Relaxed structures from a DFT study of C on Si's site next to interstitial H in SiC (P63mc)

They can include metastable forms and reference structures, such as a clean host or a free molecule. Learned potentials proposed many of the starting structures, and made any amorphous part.

A periodic cell (C201HSi199, charge +1), relaxed in HSE06:
401
Lattice="15.3642 0 0 -7.6821 13.3058 0 0 0 20.1129" pbc="T T T"
Si 4.604 2.647 0.017
Si -1.534 2.66 0
Si 1.545 2.651 0.011
Si 7.686 2.657 -0.001
Si 0.006 5.315 -0.001
Si 3.077 5.317 0.001
Si 6.145 5.319 0.005
Si 9.22 5.322 0
Si -4.603 7.983 -0.001
Si 4.614 7.981 -0.001
Si 7.685 7.986 0.005
Si 6.152 10.644 0.001
Si -6.136 10.657 0.017
Si -7.669 13.304 0.011
Si -4.591 13.295 -0.001
Si 4.619 13.304 -0.001
C 0.023 0.003 1.912
C 12.307 0 1.888
C 1.545 2.64 1.912
C 4.591 2.633 1.929
C -1.538 2.662 1.888
C 7.682 2.655 1.888
C 10.756 2.661 1.885
C -3.072 5.322 1.885
C 0.008 5.309 1.888
C 3.077 5.312 1.89
C 6.142 5.314 1.895
C 9.218 5.323 1.888
C -4.604 7.987 1.888
C -1.524 7.966 1.878
C 1.546 7.974 1.884
C 4.616 7.98 1.887
C 7.687 7.991 1.895
C -3.049 10.615 1.857
C 0.018 10.635 1.878
C 3.086 10.641 1.884
C 6.157 10.647 1.89
C -6.131 10.675 1.929
C -4.566 13.281 1.899
C -1.499 13.3 1.857
C 1.558 13.304 1.878
Si -0.011 1.781 2.521
Si 6.151 1.757 2.514
Si 9.222 1.77 2.511
Si 12.29 1.775 2.514
Si -1.538 4.437 2.514
Si 1.544 4.423 2.515
Si 4.605 4.419 2.523
Si 7.683 4.431 2.515
Si 10.755 4.436 2.513
Si -3.067 7.095 2.511
Si 0.012 7.083 2.511
Si 3.081 7.089 2.514
Si 6.15 7.094 2.517
Si 9.223 7.098 2.514
Si -1.512 9.735 2.5
Si 1.553 9.748 2.51
Si -4.592 9.761 2.514
Si 4.62 9.754 2.514
Si 7.694 9.769 2.523
Si -3.003 12.379 2.463
Si 0.032 12.409 2.5
Si 3.09 12.415 2.511
Si 6.16 12.419 2.515
Si 3.055 1.713 2.554
Si -6.102 12.465 2.554
C -2.849 12.29 4.312
C 6.135 1.749 4.407
C -0.034 1.794 4.417
C 9.214 1.771 4.405
C 12.281 1.777 4.408
C -1.544 4.444 4.408
C 1.546 4.413 4.41
C 4.587 4.384 4.414
C 7.678 4.43 4.407
C 10.75 4.438 4.406
C -3.072 7.103 4.405
C 0.018 7.074 4.404
C 3.084 7.083 4.407
C 6.151 7.093 4.409
C 9.221 7.103 4.407
C -1.491 9.712 4.394
C 1.56 9.744 4.402
C -4.592 9.78 4.407
C 4.627 9.755 4.407
C 7.715 9.803 4.414
C 0.062 12.403 4.394
C 3.101 12.414 4.404
C 6.17 12.421 4.41
C 2.987 1.566 4.533
C -6.009 12.597 4.533
H -3.731 12.799 4.665
Si 12.298 0.006 5.032
Si 7.675 2.657 5.026
Si 10.744 2.666 5.029
Si 13.795 2.68 5.036
Si -0.002 5.313 5.032
Si 3.076 5.312 5.035
Si 6.139 5.306 5.03
Si 9.214 5.325 5.028
Si 12.282 5.33 5.029
Si -4.609 7.992 5.026
Si -1.518 7.96 5.025
Si 1.548 7.973 5.027
Si 4.616 7.98 5.03
Si 7.693 7.998 5.03
Si -3.011 10.59 5.01
Si 0.027 10.629 5.019
Si 3.088 10.64 5.027
Si 6.156 10.647 5.035
Si -1.458 13.28 5.01
Si 1.566 13.302 5.025
Si 15.325 0.05 5.064
Si 4.589 2.601 5.059
Si 1.474 2.671 5.064
Si -6.104 10.693 5.059
C 2.627 0.258 5.219
C 2.985 0.051 6.688
C 9.211 0.001 6.911
C 12.279 0.004 6.916
C 15.331 0.013 6.93
C 1.508 2.683 6.93
C 4.598 2.673 6.92
C 7.672 2.662 6.91
C 10.744 2.665 6.914
C 13.811 2.671 6.921
C -0.009 5.331 6.916
C 3.066 5.326 6.917
C 6.138 5.323 6.913
C 9.211 5.327 6.913
C 12.283 5.33 6.914
C -4.615 7.992 6.91
C -1.541 7.99 6.911
C 1.535 7.984 6.913
C 4.607 7.985 6.915
C 7.678 7.99 6.913
C -0.001 10.645 6.905
C 3.071 10.646 6.913
C 6.139 10.649 6.917
C 9.203 10.648 6.92
C -3.077 10.659 6.892
C -1.551 13.303 6.892
Si 1.471 0.925 7.548
Si 4.582 0.899 7.475
Si 7.672 0.89 7.539
Si 10.742 0.892 7.546
Si 6.144 3.554 7.545
Si 9.21 3.553 7.543
Si 12.275 3.558 7.549
Si -1.547 6.218 7.546
Si 1.529 6.216 7.547
Si 4.605 6.213 7.546
Si 7.676 6.213 7.542
Si 10.747 6.215 7.543
Si -3.081 8.878 7.539
Si -0.002 8.873 7.541
Si 3.07 8.872 7.544
Si 6.14 8.873 7.546
Si 9.213 8.869 7.545
Si -4.633 11.549 7.475
Si -1.538 11.533 7.531
Si 1.534 11.533 7.541
Si 4.601 11.535 7.547
Si 13.795 0.901 7.56
Si -0.028 3.57 7.56
Si 3.06 3.562 7.551
Si 7.664 11.536 7.551
C 1.532 0.89 9.423
C 4.583 0.879 9.382
C 7.672 0.889 9.427
C 10.747 0.891 9.435
C 13.816 0.895 9.443
C 6.138 3.549 9.432
C -0.012 3.555 9.443
C 3.063 3.554 9.434
C 9.21 3.552 9.433
C 12.281 3.554 9.438
C -1.544 6.215 9.435
C 1.53 6.212 9.436
C 4.604 6.212 9.435
C 7.676 6.213 9.432
C 10.748 6.215 9.433
C -3.08 8.878 9.427
C -0.004 8.873 9.431
C 3.069 8.873 9.435
C 6.141 8.874 9.435
C 9.214 8.877 9.432
C -1.539 11.533 9.42
C 1.532 11.534 9.431
C 4.604 11.536 9.436
C 7.673 11.538 9.434
C -4.616 11.559 9.382
Si 3.066 0.004 10.045
Si 6.133 0.001 10.034
Si 4.599 2.659 10.04
Si -6.149 10.655 10.04
Si -3.08 10.656 10.034
Si 9.21 0.002 10.054
Si 12.28 0.003 10.063
Si 15.351 0.003 10.058
Si 1.528 2.671 10.058
Si 7.675 2.663 10.055
Si 10.746 2.665 10.059
Si 13.815 2.669 10.066
Si -0.008 5.33 10.063
Si 3.067 5.329 10.059
Si 6.14 5.325 10.057
Si 9.212 5.326 10.056
Si 12.283 5.328 10.059
Si -1.542 7.99 10.054
Si 1.532 7.987 10.057
Si 4.605 7.986 10.059
Si 7.677 7.987 10.057
Si 10.75 7.989 10.055
Si -0.004 10.647 10.052
Si 3.067 10.647 10.057
Si 6.137 10.647 10.06
C -0.003 0.005 11.94
C 3.068 0.003 11.929
C 6.136 0.004 11.924
C 9.213 0.002 11.939
C 12.286 0.003 11.945
C 1.531 2.662 11.94
C 4.604 2.657 11.928
C 7.678 2.663 11.939
C 10.75 2.664 11.944
C 13.822 2.665 11.948
C -0.005 5.325 11.945
C 3.069 5.323 11.942
C 6.142 5.323 11.941
C 9.215 5.325 11.941
C 12.287 5.326 11.943
C -4.613 7.987 11.939
C -1.541 7.987 11.939
C 1.533 7.985 11.942
C 4.607 7.985 11.943
C 7.68 7.986 11.941
C -0.005 10.647 11.936
C 3.07 10.647 11.942
C 6.143 10.648 11.942
C -6.145 10.651 11.928
C -3.081 10.651 11.924
Si -0.005 1.777 12.574
Si 3.069 1.775 12.567
Si 6.141 1.775 12.564
Si 9.214 1.776 12.571
Si 12.286 1.777 12.575
Si -1.541 4.439 12.575
Si 1.533 4.438 12.573
Si 4.607 4.434 12.567
Si 7.679 4.437 12.571
Si 10.751 4.438 12.573
Si -3.077 7.1 12.571
Si -0.003 7.1 12.572
Si 3.07 7.098 12.573
Si 6.144 7.098 12.573
Si 9.216 7.099 12.571
Si -4.612 9.761 12.564
Si -1.542 9.762 12.562
Si 1.533 9.76 12.569
Si 4.607 9.759 12.573
Si 7.682 9.761 12.567
Si -6.148 12.421 12.567
Si -3.078 12.422 12.562
Si -0.007 12.422 12.562
Si 3.068 12.42 12.572
Si 6.142 12.421 12.573
C -0.001 1.775 14.465
C 3.072 1.773 14.459
C 6.144 1.774 14.457
C 9.217 1.775 14.462
C 12.29 1.775 14.466
C -1.538 4.436 14.466
C 1.536 4.434 14.464
C 4.609 4.433 14.46
C 7.681 4.436 14.462
C 10.753 4.436 14.464
C -3.075 7.098 14.462
C 0 7.096 14.462
C 3.073 7.095 14.464
C 6.147 7.096 14.465
C 9.218 7.097 14.462
C -4.61 9.759 14.457
C -1.539 9.759 14.455
C 1.537 9.758 14.46
C 4.611 9.758 14.464
C 7.684 9.759 14.46
C -6.145 12.42 14.459
C -3.074 12.42 14.455
C -0.002 12.42 14.455
C 3.073 12.419 14.462
C 6.147 12.42 14.464
Si 0.001 0 15.086
Si 3.074 0 15.082
Si 6.145 0 15.079
Si 9.218 0 15.08
Si 12.292 0.001 15.085
Si -1.537 2.662 15.087
Si 1.537 2.66 15.086
Si 4.609 2.66 15.083
Si 7.68 2.662 15.083
Si 10.753 2.662 15.085
Si -3.075 5.324 15.085
Si 0 5.322 15.085
Si 3.074 5.32 15.085
Si 6.146 5.321 15.086
Si 9.217 5.323 15.085
Si -4.611 7.985 15.083
Si -1.537 7.984 15.08
Si 1.537 7.983 15.083
Si 4.61 7.983 15.086
Si 7.683 7.984 15.086
Si -6.145 10.645 15.083
Si -3.073 10.645 15.079
Si 0 10.645 15.077
Si 3.074 10.644 15.083
Si 6.148 10.645 15.085
C 0.006 -0.001 16.975
C 6.15 -0.001 16.966
C 12.297 -0.001 16.972
C -1.533 2.66 16.975
C 1.54 2.657 16.975
C 4.611 2.658 16.972
C 7.682 2.662 16.971
C 10.756 2.661 16.971
C -3.072 5.322 16.971
C 0.003 5.318 16.972
C 3.076 5.318 16.973
C 6.147 5.319 16.975
C 9.219 5.322 16.972
C -4.61 7.984 16.97
C -1.533 7.98 16.966
C 1.54 7.98 16.969
C 4.613 7.982 16.972
C 7.686 7.984 16.975
C -6.142 10.645 16.972
C -3.07 10.642 16.966
C 0.005 10.642 16.964
C 3.078 10.643 16.969
C 6.151 10.644 16.973
C -4.605 13.303 16.971
C 1.541 13.304 16.966
Si 1.543 0.883 17.603
Si 4.614 0.885 17.597
Si 7.689 0.887 17.591
Si 10.76 0.886 17.596
Si 13.834 0.885 17.603
Si 0.005 3.544 17.603
Si 3.076 3.544 17.603
Si 6.144 3.544 17.605
Si 9.219 3.548 17.599
Si 12.293 3.548 17.599
Si -1.533 6.206 17.596
Si 1.54 6.206 17.599
Si 4.611 6.207 17.601
Si 7.683 6.209 17.602
Si 10.756 6.209 17.599
Si -3.069 8.865 17.591
Si 0.004 8.868 17.594
Si 3.076 8.869 17.598
Si 6.149 8.87 17.601
Si 9.221 8.874 17.605
Si -4.605 11.529 17.597
Si -1.53 11.528 17.59
Si 1.541 11.53 17.594
Si 4.614 11.53 17.599
Si 7.687 11.531 17.603
C 1.551 0.879 19.503
C 4.62 0.881 19.493
C 7.697 0.887 19.481
C 10.766 0.886 19.489
C 13.84 0.884 19.5
C 0.009 3.539 19.5
C 3.076 3.54 19.502
C 6.141 3.54 19.506
C 9.22 3.548 19.493
C 12.295 3.546 19.492
C -1.53 6.201 19.489
C 1.542 6.203 19.492
C 4.612 6.206 19.495
C 7.682 6.209 19.498
C 10.756 6.209 19.493
C -3.065 8.858 19.48
C 0.007 8.864 19.487
C 3.078 8.867 19.491
C 6.15 8.87 19.495
C 9.223 8.879 19.506
C -4.598 11.526 19.493
C -1.525 11.525 19.481
C 1.546 11.529 19.487
C 4.617 11.53 19.492
C 7.691 11.533 19.501
Si 10.758 2.66 20.11
Si -3.07 5.321 20.11
Si -1.528 7.974 20.104
Si 1.543 7.978 20.109
Si -3.058 10.628 20.093
Si 0.011 10.638 20.103
Si 3.081 10.642 20.109
Si -1.514 13.302 20.093
Si 1.549 13.304 20.104

A periodic cell (C201HSi199, net moment 1 μB), relaxed in HSE06:
401
Lattice="15.3642 0 0 -7.6821 13.3058 0 0 0 20.1129" pbc="T T T"
Si 0.002 0.004 0
Si 3.073 0.006 -0.002
Si 6.143 0.004 0
Si 9.217 0.002 0.001
Si 12.293 0.002 0.001
Si 10.755 2.663 -0.001
Si -3.073 5.326 0
Si 9.219 5.326 0
Si -4.609 7.988 0.002
Si -1.539 7.991 0.005
Si 1.535 7.989 0.002
Si 4.61 7.989 0.002
Si 7.684 7.991 0.005
Si -6.144 10.65 0.002
Si -3.075 10.65 0.002
Si -0.004 10.648 0.007
Si 3.073 10.647 0.004
Si 6.15 10.648 0.007
C 0.004 0.007 1.888
C 3.073 0.014 1.886
C 6.142 0.007 1.888
C 9.216 0.004 1.887
C 12.293 0.004 1.887
C -1.536 2.667 1.884
C 1.532 2.677 1.873
C 4.614 2.677 1.873
C 7.681 2.667 1.884
C 10.755 2.665 1.885
C -3.074 5.327 1.886
C -0.004 5.334 1.883
C 3.073 5.335 1.881
C 6.149 5.334 1.883
C 9.219 5.327 1.886
C -4.609 7.989 1.889
C -1.541 7.997 1.896
C 1.534 7.994 1.888
C 4.611 7.994 1.888
C 7.686 7.997 1.896
C -0.009 10.65 1.897
C 6.154 10.65 1.897
C -6.141 10.654 1.89
C -3.078 10.654 1.89
C 3.073 10.65 1.892
Si 0.002 1.783 2.511
Si 3.073 1.801 2.494
Si 6.143 1.783 2.511
Si 9.217 1.779 2.514
Si 12.292 1.779 2.514
Si -1.536 4.442 2.513
Si 7.682 4.442 2.513
Si 10.755 4.439 2.515
Si 1.534 4.451 2.507
Si 4.611 4.451 2.507
Si -3.074 7.101 2.518
Si -0.004 7.109 2.517
Si 3.073 7.109 2.515
Si 6.149 7.109 2.517
Si 9.219 7.101 2.518
Si -4.61 9.764 2.521
Si -1.552 9.772 2.537
Si 1.532 9.767 2.522
Si 4.613 9.767 2.522
Si 7.697 9.772 2.537
Si -6.141 12.426 2.521
Si -3.078 12.426 2.521
Si -0.004 12.426 2.519
Si 3.073 12.425 2.517
Si 6.149 12.426 2.519
C 0.005 1.784 4.404
C 3.073 1.828 4.369
C 6.14 1.784 4.404
C 9.216 1.779 4.406
C 12.293 1.779 4.406
C -1.535 4.441 4.405
C 7.68 4.441 4.405
C 10.755 4.436 4.407
C 1.533 4.463 4.397
C 4.612 4.463 4.397
C -3.074 7.096 4.41
C -0.007 7.115 4.408
C 3.073 7.117 4.407
C 6.152 7.115 4.408
C 9.219 7.096 4.41
C -4.609 9.752 4.411
C -1.57 9.781 4.447
C 1.526 9.773 4.416
C 4.619 9.773 4.416
C 7.715 9.781 4.447
C -6.131 12.432 4.418
C -3.088 12.432 4.418
C -0.008 12.428 4.41
C 3.073 12.427 4.408
C 6.153 12.428 4.41
Si 0.009 0.008 5.029
Si 6.136 0.008 5.029
Si 9.215 0.005 5.028
Si 12.295 0.005 5.028
Si 3.073 0.07 4.991
Si -1.534 2.666 5.026
Si 1.534 2.693 5.015
Si 4.611 2.693 5.015
Si 7.679 2.666 5.026
Si 10.755 2.662 5.027
Si -3.073 5.322 5.029
Si -0.005 5.34 5.025
Si 3.073 5.343 5.022
Si 6.15 5.34 5.025
Si 9.218 5.322 5.029
Si -1.547 7.994 5.038
Si 1.532 7.998 5.031
Si 4.613 7.998 5.031
Si 7.693 7.994 5.038
Si 10.755 7.975 5.034
Si -0.019 10.658 5.041
Si 3.073 10.654 5.032
Si 6.165 10.658 5.041
Si -6.092 10.665 5.082
Si -3.127 10.665 5.082
C 3.073 0.24 6.83
C 0.019 0.005 6.913
C 6.126 0.005 6.913
C 9.212 -0.001 6.914
C 12.297 -0.001 6.914
C -1.533 2.66 6.912
C 1.522 2.719 6.9
C 4.623 2.719 6.9
C 7.678 2.66 6.912
C 10.755 2.654 6.914
C -0.007 5.342 6.911
C 3.073 5.349 6.909
C 6.152 5.342 6.911
C 9.216 5.31 6.915
C 12.293 5.311 6.915
C 10.755 7.946 6.919
C -1.546 7.984 6.921
C 1.53 8 6.917
C 4.616 8 6.917
C 7.692 7.984 6.921
C -0.055 10.654 6.926
C 3.073 10.652 6.918
C 6.2 10.654 6.926
C -5.966 10.643 7.021
C -3.253 10.643 7.021
H -4.61 12.51 7.181
Si 7.673 0.883 7.541
Si 10.755 0.88 7.543
Si 13.836 0.883 7.541
Si 1.521 0.957 7.517
Si 4.624 0.957 7.517
Si 9.217 3.538 7.542
Si 12.293 3.538 7.542
Si -0.009 3.573 7.537
Si 3.073 3.577 7.532
Si 6.154 3.573 7.537
Si -1.542 6.21 7.546
Si 1.532 6.224 7.541
Si 4.613 6.224 7.541
Si 7.687 6.21 7.546
Si 10.755 6.184 7.546
Si -0.016 8.876 7.548
Si 3.073 8.878 7.544
Si 6.161 8.876 7.548
Si 1.515 11.533 7.545
Si 4.63 11.533 7.545
Si -3.094 8.835 7.566
Si 9.239 8.835 7.566
Si -1.619 11.541 7.569
Si 7.765 11.541 7.569
C -4.609 10.963 7.736
C -4.609 11.391 9.242
C 1.535 0.881 9.405
C 4.61 0.881 9.405
C 7.678 0.879 9.433
C 10.755 0.878 9.434
C 13.831 0.879 9.433
C 0.002 3.542 9.43
C 3.073 3.549 9.426
C 6.144 3.542 9.43
C 9.217 3.536 9.434
C 12.292 3.536 9.434
C -1.534 6.193 9.437
C 1.536 6.208 9.433
C 4.61 6.208 9.433
C 7.679 6.193 9.437
C 10.755 6.188 9.438
C -3.067 8.827 9.447
C 9.212 8.827 9.447
C -0.004 8.865 9.439
C 3.073 8.868 9.436
C 6.149 8.865 9.439
C -1.547 11.524 9.448
C 1.532 11.526 9.436
C 4.613 11.526 9.436
C 7.693 11.524 9.448
Si -4.609 13.253 9.942
Si 1.541 2.653 10.044
Si 4.605 2.653 10.044
Si -3.072 10.602 10.039
Si 9.217 10.602 10.039
Si -1.534 2.654 10.053
Si 7.679 2.654 10.053
Si 10.755 2.652 10.056
Si 0.003 5.313 10.056
Si 3.073 5.321 10.052
Si 6.142 5.313 10.056
Si 9.216 5.308 10.058
Si 12.293 5.308 10.058
Si -1.531 7.961 10.063
Si 1.536 7.981 10.056
Si 4.609 7.981 10.056
Si 7.676 7.961 10.063
Si 10.755 7.957 10.068
Si -0.004 10.639 10.056
Si 3.073 10.642 10.055
Si 6.149 10.639 10.056
Si -7.676 13.301 10.05
Si -1.543 13.301 10.051
Si 1.534 13.3 10.055
Si 4.611 13.3 10.055
C 1.538 2.65 11.93
C 4.608 2.65 11.93
C 7.68 2.654 11.94
C 10.755 2.654 11.942
C 13.829 2.654 11.94
C 0.003 5.314 11.942
C 3.073 5.317 11.939
C 6.143 5.314 11.942
C 9.217 5.312 11.944
C 12.293 5.312 11.944
C -1.534 7.971 11.947
C 1.537 7.979 11.943
C 4.609 7.979 11.943
C 7.679 7.971 11.947
C 10.755 7.967 11.95
C -6.138 10.63 11.926
C -3.081 10.63 11.926
C -0.002 10.638 11.941
C 3.073 10.641 11.941
C 6.147 10.638 11.941
C -7.679 13.299 11.935
C -4.609 13.263 11.868
C -1.54 13.299 11.935
C 1.535 13.3 11.941
C 4.61 13.3 11.941
Si 3.073 1.746 12.533
Si -6.142 12.404 12.548
Si -3.077 12.404 12.548
Si 0.002 1.766 12.565
Si 6.144 1.766 12.565
Si 9.217 1.768 12.57
Si 12.292 1.768 12.57
Si -1.534 4.427 12.571
Si 1.539 4.425 12.566
Si 4.606 4.425 12.566
Si 7.68 4.427 12.571
Si 10.755 4.427 12.572
Si -3.071 7.085 12.575
Si 0.003 7.088 12.574
Si 3.073 7.091 12.57
Si 6.142 7.088 12.573
Si 9.216 7.085 12.575
Si -4.609 9.743 12.568
Si -1.538 9.748 12.565
Si 7.683 9.748 12.565
Si 1.536 9.753 12.571
Si 4.609 9.753 12.571
Si -0.002 12.413 12.568
Si 3.073 12.414 12.57
Si 6.148 12.413 12.568
C 3.073 1.758 14.437
C -6.143 12.412 14.446
C -3.076 12.412 14.446
C 0 1.769 14.457
C 6.145 1.769 14.457
C 9.218 1.77 14.462
C 12.292 1.77 14.462
C -1.536 4.43 14.463
C 1.538 4.429 14.458
C 4.608 4.429 14.458
C 7.681 4.43 14.463
C 10.755 4.431 14.464
C -3.072 7.09 14.466
C 0.001 7.092 14.464
C 3.073 7.093 14.462
C 6.144 7.092 14.464
C 9.217 7.09 14.466
C -4.609 9.751 14.46
C -1.538 9.754 14.458
C 1.536 9.755 14.463
C 4.609 9.755 14.463
C 7.684 9.754 14.458
C -0.001 12.415 14.46
C 3.073 12.416 14.463
C 6.146 12.415 14.46
Si 1.539 2.652 15.072
Si 4.606 2.652 15.072
Si 7.681 2.656 15.082
Si 10.755 2.657 15.084
Si 13.829 2.656 15.082
Si 0.001 5.317 15.083
Si 3.073 5.318 15.081
Si 6.144 5.317 15.083
Si 9.218 5.317 15.086
Si 12.292 5.317 15.086
Si -1.536 7.98 15.084
Si 1.537 7.981 15.085
Si 4.609 7.981 15.085
Si 7.681 7.98 15.084
Si 10.755 7.978 15.085
Si -6.145 10.641 15.079
Si -3.074 10.641 15.079
Si -0.001 10.642 15.082
Si 3.073 10.642 15.085
Si 6.147 10.642 15.082
Si -7.679 13.301 15.076
Si -4.609 13.298 15.073
Si -1.54 13.301 15.076
Si 1.535 13.302 15.083
Si 4.61 13.302 15.083
C -1.536 2.659 16.968
C 1.538 2.659 16.961
C 4.607 2.659 16.961
C 7.681 2.659 16.968
C 10.755 2.659 16.97
C -3.073 5.321 16.972
C 0 5.322 16.969
C 3.073 5.323 16.967
C 6.145 5.322 16.969
C 9.218 5.321 16.972
C -4.609 7.983 16.971
C -1.537 7.984 16.971
C 1.536 7.985 16.971
C 4.609 7.985 16.971
C 7.682 7.984 16.971
C -6.145 10.645 16.967
C -3.073 10.645 16.967
C -0.001 10.644 16.97
C 3.073 10.645 16.972
C 6.146 10.644 16.97
C -7.681 13.304 16.965
C -4.609 13.304 16.962
C -1.538 13.304 16.965
C 1.536 13.304 16.971
C 4.61 13.304 16.971
Si 1.537 0.886 17.593
Si 4.608 0.886 17.593
Si 7.68 0.886 17.597
Si 10.755 0.886 17.599
Si 13.829 0.886 17.597
Si 0.001 3.548 17.593
Si 3.073 3.549 17.592
Si 6.145 3.548 17.593
Si 9.218 3.547 17.599
Si 12.292 3.547 17.599
Si -1.537 6.211 17.6
Si 1.536 6.211 17.598
Si 4.609 6.211 17.598
Si 7.682 6.211 17.6
Si 10.755 6.209 17.6
Si -3.073 8.872 17.599
Si -0.001 8.871 17.601
Si 3.073 8.871 17.601
Si 6.146 8.871 17.601
Si 9.219 8.872 17.599
Si -4.609 11.532 17.597
Si -1.538 11.532 17.598
Si 1.535 11.531 17.601
Si 4.61 11.531 17.601
Si 7.683 11.532 17.598
C 1.537 0.892 19.487
C 4.609 0.892 19.487
C 7.68 0.889 19.49
C 10.755 0.888 19.492
C 13.829 0.889 19.49
C -0.002 3.554 19.485
C 3.073 3.554 19.484
C 6.147 3.554 19.485
C 9.218 3.551 19.491
C 12.291 3.551 19.491
C -1.538 6.216 19.493
C 1.535 6.215 19.49
C 4.61 6.215 19.49
C 7.683 6.216 19.493
C 10.755 6.213 19.492
C -3.074 8.876 19.493
C -0.002 8.875 19.494
C 3.073 8.874 19.493
C 6.147 8.875 19.494
C 9.219 8.876 19.493
C -4.609 11.537 19.49
C -1.538 11.535 19.492
C 1.534 11.533 19.496
C 4.611 11.533 19.496
C 7.683 11.535 19.492
Si -1.536 2.665 20.11
Si 1.534 2.669 20.104
Si 4.611 2.669 20.104
Si 7.681 2.665 20.11
Si -0.002 5.329 20.11
Si 3.073 5.329 20.108
Si 6.147 5.329 20.11
